Relaxed structures: P-4m2 InGaSb2(100) [zincblende (110)] on I-42d AgInS2(101)

4 cells of InGaSb2(100) on 3 of AgInS2(101), with [021] along [1-3-1]; the film is strained by −0.8% and −0.8% in the plane and +0.6% along its normal. The learned potential PET-MAD placed the film on the substrate, for up to three pairs of terminations. DFT then relaxed up to 6 Å on each side of the interface, with the rest of the substrate held and the rest of the film rigid, and the same atoms of each slab alone.

The strained slab of P-4m2 InGaSb2(100) [zincblende (110)] alone (20 Ga, 20 In and 40 Sb atoms), relaxed in r2SCAN+rVV10:
80
Lattice="8.8153 6.3365 0 -8.8153 6.3365 0 0 0 34.56" pbc="T T F"
Sb -0.617 1.604 6.945
Sb -5.026 7.941 6.944
Sb -0.619 7.94 6.945
Sb 3.79 7.939 6.946
In -7.231 6.448 7.695
In -2.825 6.448 7.695
In 1.583 6.449 7.695
In 5.992 6.448 7.694
Ga -0.604 2.778 9.343
Ga 3.803 2.778 9.343
Ga -0.604 9.114 9.344
Ga 3.803 9.114 9.344
Sb -2.808 4.273 9.413
Sb 1.599 4.273 9.413
Sb -2.808 10.609 9.413
Sb 1.6 10.61 9.414
Sb -0.609 1.371 11.634
In -7.22 5.986 11.647
In -2.813 5.985 11.646
In 1.594 5.986 11.646
In 6.002 5.985 11.646
Sb -5.016 7.708 11.634
Sb -0.609 7.708 11.635
Sb 3.799 7.708 11.634
Ga -0.611 2.815 13.875
Ga 3.797 2.815 13.875
Sb -2.815 4.301 13.874
Sb 1.593 4.301 13.874
Ga -0.611 9.151 13.875
Ga 3.797 9.151 13.875
Sb -2.815 10.637 13.874
Sb 1.593 10.637 13.874
Sb -0.611 1.353 16.11
In -7.222 5.979 16.11
In -2.815 5.979 16.11
In 1.593 5.979 16.11
In 6.001 5.979 16.11
Sb -5.018 7.689 16.11
Sb -0.611 7.689 16.11
Sb 3.797 7.689 16.11
Ga -0.611 2.815 18.346
Ga 3.797 2.815 18.346
Sb -2.815 4.301 18.346
Sb 1.593 4.301 18.346
Ga -0.611 9.151 18.346
Ga 3.797 9.151 18.346
Sb -2.815 10.637 18.346
Sb 1.593 10.637 18.346
Sb -0.611 1.353 20.581
In -7.222 5.979 20.581
In -2.815 5.979 20.581
In 1.593 5.979 20.581
In 6.001 5.979 20.581
Sb -5.018 7.689 20.581
Sb -0.611 7.689 20.581
Sb 3.797 7.689 20.581
Ga -0.611 2.815 22.817
Ga 3.797 2.815 22.817
Sb -2.815 4.301 22.817
Sb 1.593 4.301 22.817
Ga -0.611 9.151 22.817
Ga 3.797 9.151 22.817
Sb -2.815 10.637 22.817
Sb 1.593 10.637 22.817
Sb -0.612 1.302 24.994
Sb -5.02 7.638 24.994
Sb -0.612 7.638 24.994
Sb 3.796 7.638 24.994
In -7.22 5.898 25.161
In -2.812 5.898 25.161
In 1.595 5.898 25.161
In 6.003 5.898 25.161
Ga -0.614 3.257 26.745
Ga 3.794 3.257 26.745
Ga -0.614 9.593 26.745
Ga 3.794 9.593 26.745
Sb -2.817 4.455 27.616
Sb 1.591 4.455 27.616
Sb 5.998 4.455 27.616
Sb 1.591 10.792 27.616

The interface (30 Ag, 20 Ga, 50 In, 60 S and 40 Sb atoms), relaxed in r2SCAN+rVV10:
200
Lattice="8.8153 6.3365 0 -8.8153 6.3365 0 0 0 60.48" pbc="T T F"
S -4.534 4.84 6.688
S 1.343 4.84 6.688
S -1.595 11.176 6.688
S -1.465 2.443 7.593
S -4.404 8.779 7.593
S 1.473 8.779 7.593
In -5.5 6.646 7.89
In 0.377 6.646 7.89
In 6.254 6.646 7.89
In -2.928 4.234 8.406
In 2.949 4.234 8.406
In 0.01 10.57 8.406
S -7.504 6.24 9.2
S -1.627 6.24 9.2
S 4.25 6.24 9.2
Ag -0.201 1.953 9.71
Ag -3.14 8.29 9.71
Ag 2.737 8.29 9.71
S -4.314 3.68 10.421
S 1.563 3.679 10.421
S -1.376 10.016 10.421
Ag -5.857 5.591 11.04
Ag 0.02 5.591 11.04
Ag 5.897 5.591 11.04
S -1.469 1.238 11.793
S -4.408 7.574 11.793
S 1.469 7.574 11.793
In -2.938 3.134 12.39
In 2.938 3.134 12.39
In 0 9.471 12.39
S -1.529 5.059 13.041
S 4.348 5.059 13.041
S 1.409 11.396 13.041
In 0 0.647 13.692
In -2.938 6.984 13.692
In 2.938 6.984 13.692
S 1.469 2.544 14.289
S -1.469 8.881 14.289
S 4.408 8.881 14.289
Ag -5.877 4.497 14.994
Ag 0 4.497 14.994
Ag 5.877 4.497 14.994
S -4.348 6.422 15.644
S 1.529 6.422 15.644
S 7.406 6.422 15.644
Ag -5.877 8.347 16.295
Ag 0 8.347 16.295
Ag 5.877 8.347 16.295
S -1.469 3.963 16.999
S 4.408 3.963 16.999
S 1.469 10.299 16.999
In -2.938 5.86 17.597
In 2.938 5.86 17.597
In 0 12.196 17.597
S 1.409 1.448 18.248
S -1.529 7.785 18.248
S 4.348 7.785 18.248
In 0 3.373 18.899
In -2.938 9.709 18.899
In 2.938 9.709 18.899
S -4.408 5.27 19.496
S 1.469 5.27 19.496
S -1.469 11.606 19.496
Ag -5.877 7.222 20.2
Ag 0 7.222 20.2
Ag 5.877 7.222 20.2
S -1.409 2.811 20.851
S -4.348 9.147 20.851
S 1.529 9.147 20.851
Ag -2.938 4.735 21.502
Ag 2.938 4.735 21.502
Ag 0 11.072 21.502
S -7.346 6.688 22.206
S -1.469 6.688 22.206
S 4.408 6.688 22.206
In 0 2.248 22.804
In -2.938 8.585 22.804
In 2.938 8.585 22.804
S -4.468 4.173 23.455
S 1.409 4.173 23.455
S -1.529 10.51 23.455
In -5.877 6.098 24.105
In 0 6.098 24.105
In 5.877 6.098 24.105
S -1.469 1.659 24.703
S -4.408 7.995 24.703
S 1.469 7.995 24.703
Ag -2.938 3.611 25.407
Ag 2.938 3.611 25.407
Ag 0 9.948 25.407
S -7.286 5.536 26.058
S -1.409 5.536 26.058
S 4.468 5.536 26.058
Ag 0.063 1.178 26.669
Ag -2.955 7.464 26.736
Ag 2.765 7.338 26.844
S 1.487 3.116 27.4
S -1.392 9.349 27.433
S 4.352 9.311 27.354
In 5.91 4.899 27.938
In -5.925 4.865 27.999
In -0.019 4.968 28.021
S -4.525 6.817 28.621
S 7.319 6.843 28.566
S 1.388 6.814 28.949
In -2.933 2.416 29.222
In 3.018 2.499 29.271
In -0.097 8.74 29.485
S -1.61 4.413 29.823
S 4.39 4.473 29.819
S 1.521 10.584 29.985
Ag -0.173 12.453 30.541
Ag -3.323 6.095 30.751
S 1.367 1.939 31.007
Ag 2.776 6.193 31.014
S -1.983 8.422 31.048
S 4.69 8.169 31.287
Ag -5.247 4.039 31.52
Ag 0.333 4.09 31.516
Ag -2.371 10.888 31.621
Sb -4.634 5.949 33.305
In -6.949 7.463 33.346
Sb -0.484 12.237 33.295
Sb 4.165 5.402 33.368
In -2.273 7.521 33.41
In 6.037 7.503 33.408
Sb -0.179 5.749 33.495
In 2.113 7.228 33.821
Sb -2.585 2.966 35.546
Sb 1.893 9.431 35.498
Ga -0.437 10.805 35.539
Sb 1.808 2.816 35.598
Ga -4.681 4.553 35.58
Sb -2.562 9.245 35.592
Ga 3.975 4.303 35.741
Ga -0.325 4.363 35.703
In 1.863 7.652 37.746
In -2.518 7.563 37.829
In 6.255 7.59 37.78
Sb -0.371 12.181 37.827
Sb -4.742 5.889 37.865
Sb -0.31 5.874 37.869
Sb 4.041 5.88 37.859
In -6.98 7.531 37.853
Sb -2.554 2.91 40.061
Sb 1.854 2.91 40.061
Ga -4.758 4.396 40.061
Ga -0.35 4.396 40.061
Ga 4.058 4.396 40.061
Sb -2.553 9.246 40.061
Sb 1.854 9.246 40.061
Ga -0.35 10.732 40.061
Sb -4.757 5.858 42.296
Sb -0.349 5.858 42.296
Sb 4.058 5.858 42.296
In -6.961 7.568 42.296
In -2.553 7.568 42.296
In 1.854 7.568 42.296
In 6.262 7.568 42.296
Sb -0.349 12.194 42.296
Sb -2.554 2.91 44.532
Sb 1.854 2.91 44.532
Ga -4.758 4.396 44.532
Ga -0.35 4.396 44.532
Ga 4.058 4.396 44.532
Sb -2.553 9.246 44.532
Sb 1.854 9.246 44.532
Ga -0.35 10.732 44.532
Sb -4.757 5.858 46.768
Sb -0.349 5.858 46.768
Sb 4.058 5.858 46.768
In -6.961 7.568 46.768
In -2.553 7.568 46.768
In 1.854 7.568 46.768
In 6.262 7.568 46.768
Sb -0.349 12.194 46.768
Sb -2.554 2.91 49.003
Sb 1.854 2.91 49.003
Ga -4.758 4.396 49.003
Ga -0.35 4.396 49.003
Ga 4.058 4.396 49.003
Sb -2.553 9.246 49.003
Sb 1.854 9.246 49.003
Ga -0.35 10.732 49.003
Sb -4.759 5.909 51.18
Sb -0.351 5.909 51.18
Sb 4.057 5.909 51.18
Sb -0.351 12.245 51.18
In -6.959 7.649 51.347
In -2.551 7.649 51.347
In 1.856 7.649 51.347
In 6.264 7.649 51.347
Ga -4.76 3.954 52.931
Ga -0.353 3.954 52.931
Ga 4.055 3.954 52.931
Ga -0.353 10.29 52.931
Sb -2.556 2.756 53.802
Sb 1.852 2.756 53.802
Sb -2.556 9.092 53.802
Sb 1.852 9.092 53.802

The interface (30 Ag, 20 Ga, 50 In, 60 S and 40 Sb atoms), relaxed in r2SCAN+rVV10:
200
Lattice="8.8153 6.3365 0 -8.8153 6.3365 0 0 0 60.48" pbc="T T F"
S -4.534 4.84 6.78
S 1.343 4.84 6.78
S -1.595 11.176 6.78
S -1.465 2.443 7.685
S -4.404 8.779 7.685
S 1.473 8.779 7.685
In -5.5 6.646 7.982
In 0.377 6.646 7.982
In 6.254 6.646 7.982
In -2.928 4.234 8.498
In 2.949 4.234 8.498
In 0.01 10.57 8.498
S -7.504 6.24 9.293
S -1.627 6.24 9.293
S 4.25 6.24 9.293
Ag -0.201 1.953 9.802
Ag -3.14 8.29 9.802
Ag 2.737 8.29 9.802
S -4.314 3.68 10.513
S 1.563 3.679 10.513
S -1.376 10.016 10.513
Ag -5.857 5.591 11.132
Ag 0.02 5.591 11.132
Ag 5.897 5.591 11.132
S -1.469 1.238 11.885
S -4.408 7.574 11.885
S 1.469 7.574 11.885
In -2.938 3.134 12.482
In 2.938 3.134 12.482
In 0 9.471 12.482
S -1.529 5.059 13.133
S 4.348 5.059 13.133
S 1.409 11.396 13.133
In 0 0.647 13.784
In -2.938 6.984 13.784
In 2.938 6.984 13.784
S 1.469 2.544 14.382
S -1.469 8.881 14.382
S 4.408 8.881 14.382
Ag -5.877 4.497 15.086
Ag 0 4.497 15.086
Ag 5.877 4.497 15.086
S -4.348 6.422 15.736
S 1.529 6.422 15.736
S 7.406 6.422 15.736
Ag -5.877 8.347 16.387
Ag 0 8.347 16.387
Ag 5.877 8.347 16.387
S -1.469 3.963 17.091
S 4.408 3.963 17.091
S 1.469 10.299 17.091
In -2.938 5.86 17.689
In 2.938 5.86 17.689
In 0 12.196 17.689
S 1.409 1.448 18.34
S -1.529 7.785 18.34
S 4.348 7.785 18.34
In 0 3.373 18.991
In -2.938 9.709 18.991
In 2.938 9.709 18.991
S -4.408 5.27 19.588
S 1.469 5.27 19.588
S -1.469 11.606 19.588
Ag -5.877 7.222 20.292
Ag 0 7.222 20.292
Ag 5.877 7.222 20.292
S -1.409 2.811 20.943
S -4.348 9.147 20.943
S 1.529 9.147 20.943
Ag -2.938 4.735 21.594
Ag 2.938 4.735 21.594
Ag 0 11.072 21.594
S -7.346 6.688 22.298
S -1.469 6.688 22.298
S 4.408 6.688 22.298
In 0 2.248 22.896
In -2.938 8.585 22.896
In 2.938 8.585 22.896
S -4.468 4.173 23.547
S 1.409 4.173 23.547
S -1.529 10.51 23.547
In -5.877 6.098 24.197
In 0 6.098 24.197
In 5.877 6.098 24.197
S -1.469 1.659 24.795
S -4.408 7.995 24.795
S 1.469 7.995 24.795
Ag -2.938 3.611 25.499
Ag 2.938 3.611 25.499
Ag 0 9.948 25.499
S -7.286 5.536 26.15
S -1.409 5.536 26.15
S 4.468 5.536 26.15
Ag 0.18 1.27 26.686
Ag -2.901 7.508 26.8
Ag 2.811 7.387 26.92
S 4.388 9.335 27.494
S 1.541 3.17 27.556
S -1.369 9.37 27.578
In 5.949 4.946 28.011
In -5.931 4.869 28.109
In 0.013 5.022 28.102
S -4.538 6.865 28.639
S 7.369 6.907 28.553
S 1.372 6.907 29.01
In -2.865 2.432 29.352
In 3.083 2.538 29.428
In -0.146 8.772 29.682
S -1.58 4.466 29.893
S 4.422 4.562 29.895
S 1.543 10.585 30.116
Ag -0.12 12.517 30.513
Ag -3.314 6.137 30.738
Ag 2.673 6.228 31.061
S 1.443 1.967 31.195
S -2.042 8.456 31.291
Ag 0.402 4.135 31.517
S 4.856 8.191 31.476
Ag -5.145 4.023 31.558
Ag 6.465 4.662 31.558
Sb 8.244 6.047 33.22
Sb -4.685 6.1 33.2
Ga -7.01 7.379 33.323
Sb 4.019 5.602 33.388
Sb -0.189 5.902 33.375
Ga -2.311 7.425 33.408
Ga 5.965 7.406 33.468
Ga 1.999 7.096 34.064
In -4.725 4.49 35.515
In -0.47 10.723 35.491
Sb 1.746 2.477 35.61
Sb -2.664 2.645 35.604
In -0.388 4.257 35.617
Sb -2.557 8.902 35.622
Sb 1.85 9.134 35.675
In 3.953 4.132 35.751
Sb -0.369 5.976 37.834
Sb 4.002 5.992 37.842
Ga 1.809 7.513 37.841
Ga 6.2 7.493 37.831
Sb -0.426 12.309 37.815
Sb -4.792 6.017 37.85
Ga -7.033 7.436 37.874
Ga -2.563 7.462 37.866
Sb -2.604 2.605 40.079
Sb 1.804 2.605 40.079
In -4.807 4.315 40.078
In -0.4 4.315 40.078
In 4.008 4.315 40.078
Sb -2.604 8.941 40.079
Sb 1.804 8.941 40.079
In -0.4 10.652 40.078
Sb -4.808 5.993 42.314
Sb -0.4 5.993 42.314
Sb 4.008 5.993 42.314
Ga -7.011 7.479 42.314
Ga -2.604 7.479 42.314
Ga 1.804 7.479 42.314
Ga 6.212 7.479 42.314
Sb -0.4 12.33 42.314
In -4.807 4.315 44.55
In -0.4 4.315 44.55
In 4.008 4.315 44.55
In -0.4 10.652 44.55
Sb -2.604 2.605 44.55
Sb 1.804 2.605 44.55
Sb -2.604 8.941 44.55
Sb 1.804 8.941 44.55
Sb -4.808 5.993 46.785
Sb -0.4 5.993 46.785
Sb 4.008 5.993 46.785
Ga -7.011 7.479 46.786
Ga -2.604 7.479 46.786
Ga 1.804 7.479 46.786
Ga 6.212 7.479 46.786
Sb -0.4 12.33 46.785
Sb -2.604 2.605 49.021
Sb 1.804 2.605 49.021
In -4.807 4.315 49.021
In -0.4 4.315 49.021
In 4.008 4.315 49.021
Sb -2.604 8.941 49.021
Sb 1.804 8.941 49.021
In -0.4 10.652 49.021
Sb -4.805 6.038 51.247
Sb -0.397 6.038 51.247
Sb 4.011 6.038 51.247
Sb -0.397 12.375 51.247
Ga -7.007 7.536 51.314
Ga -2.599 7.536 51.314
Ga 1.808 7.536 51.314
Ga 6.216 7.536 51.314
In -4.815 3.863 52.964
In -0.407 3.863 52.964
In 4 3.863 52.964
In -0.407 10.2 52.964
Sb -2.611 2.373 53.716
Sb 1.797 2.373 53.716
Sb -2.611 8.709 53.716
Sb 1.797 8.709 53.716

The strained slab of P-4m2 InGaSb2(100) [zincblende (110)] alone (20 Ga, 20 In and 40 Sb atoms), relaxed in r2SCAN+rVV10:
80
Lattice="8.8153 6.3365 0 -8.8153 6.3365 0 0 0 34.56" pbc="T T F"
Sb -4.814 5.811 6.936
Sb -0.407 5.81 6.935
Sb 4 5.81 6.935
Sb -0.407 12.148 6.936
Ga -7.018 6.996 7.823
Ga -2.61 6.996 7.822
Ga 1.796 6.995 7.822
Ga 6.204 6.995 7.822
In -4.812 4.334 9.368
In -0.405 4.334 9.367
In 4.003 4.334 9.367
In -0.404 10.67 9.368
Sb -2.609 2.61 9.594
Sb 1.799 2.61 9.594
Sb -2.609 8.947 9.594
Sb 1.799 8.946 9.594
Sb -4.812 5.943 11.704
Sb -0.405 5.942 11.704
Sb 4.003 5.942 11.704
Sb -0.405 12.279 11.704
Ga -7.016 7.438 11.794
Ga -2.609 7.438 11.794
Ga 1.799 7.438 11.794
Ga 6.206 7.438 11.794
Sb -2.61 2.588 13.987
Sb 1.797 2.588 13.987
In -4.814 4.299 13.987
In -0.407 4.299 13.987
In 4.001 4.299 13.987
Sb -2.61 8.925 13.987
Sb 1.797 8.925 13.987
In -0.407 10.635 13.987
Sb -4.814 5.977 16.222
Sb -0.407 5.977 16.222
Sb 4.001 5.977 16.222
Ga -7.018 7.463 16.223
Ga -2.611 7.463 16.223
Ga 1.797 7.463 16.223
Ga 6.205 7.463 16.223
Sb -0.407 12.313 16.222
Sb -2.61 2.588 18.458
Sb 1.797 2.588 18.458
In -4.814 4.299 18.458
In -0.407 4.299 18.458
In 4.001 4.299 18.458
Sb -2.61 8.925 18.458
Sb 1.797 8.925 18.458
In -0.407 10.635 18.458
Sb -4.814 5.977 20.693
Sb -0.407 5.977 20.693
Sb 4.001 5.977 20.693
Ga -7.018 7.463 20.694
Ga -2.611 7.463 20.694
Ga 1.797 7.463 20.694
Ga 6.205 7.463 20.694
Sb -0.407 12.313 20.693
Sb -2.61 2.588 22.929
Sb 1.797 2.588 22.929
In -4.814 4.299 22.929
In -0.407 4.299 22.929
In 4.001 4.299 22.929
Sb -2.61 8.925 22.929
Sb 1.797 8.925 22.929
In -0.407 10.635 22.929
Sb -4.811 6.022 25.155
Sb -0.404 6.021 25.155
Sb 4.004 6.022 25.155
Ga -7.014 7.519 25.222
Ga -2.606 7.519 25.222
Ga 1.802 7.519 25.222
Ga 6.209 7.519 25.222
Sb -0.404 12.358 25.155
In -4.822 3.847 26.872
In -0.414 3.847 26.872
In 3.994 3.847 26.872
In -0.414 10.183 26.872
Sb -2.618 2.356 27.624
Sb 1.79 2.356 27.624
Sb -2.618 8.693 27.624
Sb 1.79 8.693 27.624
